Relaxed surfaces of ZrIrSi (Pnma)

Miller indices refer to the conventional cell with roughly a = 6.6 Å, b = 4.0 Å, c = 7.4 Å. A slab's termination, or an adsorbate's site, needn't be the most stable one. Unless it was free, the lattice is the bulk crystal's, which may come from another functional.

A (101) slab (8 Ir, 8 Si and 8 Zr atoms), relaxed in r2SCAN:
24
Lattice="3.9638 0 0 0 9.8885 0 0 0 23.2273" pbc="T T F"
Si 0.991 7.307 7.465
Zr 2.973 9.389 7.647
Zr 0.991 4.35 7.777
Ir 2.973 2.432 8.316
Si 0.991 1.227 8.58
Ir 2.973 6.673 8.648
Ir 0.991 8.739 9.476
Si 2.973 4.415 9.689
Ir 0.991 3.075 10.305
Zr 2.973 0.932 10.725
Zr 0.991 6.036 10.803
Si 2.973 8.033 10.751
Zr 2.973 3.853 12.424
Si 0.991 1.856 12.476
Zr 0.991 8.956 12.502
Ir 2.973 6.813 12.922
Si 0.991 5.473 13.538
Ir 2.973 1.15 13.751
Ir 0.991 3.216 14.58
Si 2.973 8.662 14.648
Ir 0.991 7.457 14.912
Zr 2.973 5.539 15.45
Zr 0.991 0.5 15.581
Si 2.973 2.582 15.762

A (101) slab with H added as an adsorbate (1 H, 16 Ir, 16 Si and 16 Zr atoms), relaxed in r2SCAN with the first 24 atoms held:
49
Lattice="7.9276 0 0 0 9.8885 0 0 0 23.2273" pbc="T T F"
Si 0.991 7.307 6.215
Si 4.955 7.307 6.215
Zr 2.973 9.389 6.397
Zr 6.937 9.389 6.397
Zr 0.991 4.35 6.527
Zr 4.955 4.35 6.527
Ir 2.973 2.432 7.066
Ir 6.937 2.432 7.066
Si 0.991 1.227 7.33
Si 4.955 1.227 7.33
Ir 2.973 6.673 7.398
Ir 6.937 6.673 7.398
Ir 0.991 8.739 8.226
Ir 4.955 8.739 8.226
Si 2.973 4.415 8.439
Si 6.937 4.415 8.439
Ir 0.991 3.075 9.055
Ir 4.955 3.075 9.055
Zr 2.973 0.932 9.475
Zr 6.937 0.932 9.475
Si 2.973 8.033 9.501
Si 6.937 8.033 9.501
Zr 0.991 6.036 9.553
Zr 4.955 6.036 9.553
Si 0.991 1.866 11.223
Si 4.954 1.857 11.23
Zr 2.977 3.855 11.172
Zr 6.933 3.855 11.172
Zr 4.954 8.962 11.249
Zr 0.991 8.971 11.257
Ir 2.96 6.829 11.691
Ir 6.949 6.828 11.69
Si 0.991 5.467 12.268
Si 4.955 5.486 12.265
Ir 2.966 1.147 12.506
Ir 6.943 1.148 12.504
Ir 0.992 3.218 13.339
Ir 4.954 3.218 13.343
Si 2.964 8.669 13.363
Si 6.946 8.669 13.363
Ir 0.992 7.43 13.737
Ir 4.955 7.476 13.669
Zr 3.001 5.479 14.188
Zr 6.908 5.481 14.189
Zr 0.99 0.512 14.346
Zr 4.956 0.484 14.325
Si 2.971 2.556 14.528
Si 6.938 2.558 14.526
H 0.974 6.567 15.195

A (101) slab with H added as an adsorbate (1 H, 16 Ir, 16 Si and 16 Zr atoms), relaxed in r2SCAN with the first 24 atoms held:
49
Lattice="7.9276 0 0 0 9.8885 0 0 0 23.2273" pbc="T T F"
Si 0.991 7.307 6.215
Si 4.955 7.307 6.215
Zr 2.973 9.389 6.397
Zr 6.937 9.389 6.397
Zr 0.991 4.35 6.527
Zr 4.955 4.35 6.527
Ir 2.973 2.432 7.066
Ir 6.937 2.432 7.066
Si 0.991 1.227 7.33
Si 4.955 1.227 7.33
Ir 2.973 6.673 7.398
Ir 6.937 6.673 7.398
Ir 0.991 8.739 8.226
Ir 4.955 8.739 8.226
Si 2.973 4.415 8.439
Si 6.937 4.415 8.439
Ir 0.991 3.075 9.055
Ir 4.955 3.075 9.055
Zr 2.973 0.932 9.475
Zr 6.937 0.932 9.475
Si 2.973 8.033 9.501
Si 6.937 8.033 9.501
Zr 0.991 6.036 9.553
Zr 4.955 6.036 9.553
Si 0.989 1.848 11.236
Si 4.951 1.853 11.221
Zr 2.961 3.848 11.162
Zr 6.937 3.849 11.172
Zr 0.981 8.956 11.25
Zr 4.966 8.959 11.254
Ir 2.973 6.805 11.666
Ir 6.939 6.811 11.671
Si 0.987 5.456 12.293
Si 4.957 5.467 12.284
Ir 6.931 1.141 12.534
Ir 2.974 1.15 12.542
Ir 4.9 3.215 13.302
Ir 1.005 3.203 13.352
Si 2.99 8.644 13.37
Si 6.94 8.655 13.408
Ir 1.001 7.449 13.653
Ir 4.96 7.444 13.662
Zr 2.976 5.508 14.191
Zr 6.939 5.573 14.22
Zr 1.043 0.433 14.302
Zr 4.955 0.465 14.353
Si 6.889 2.684 14.418
Si 2.973 2.525 14.601
H 6.639 1.617 15.624
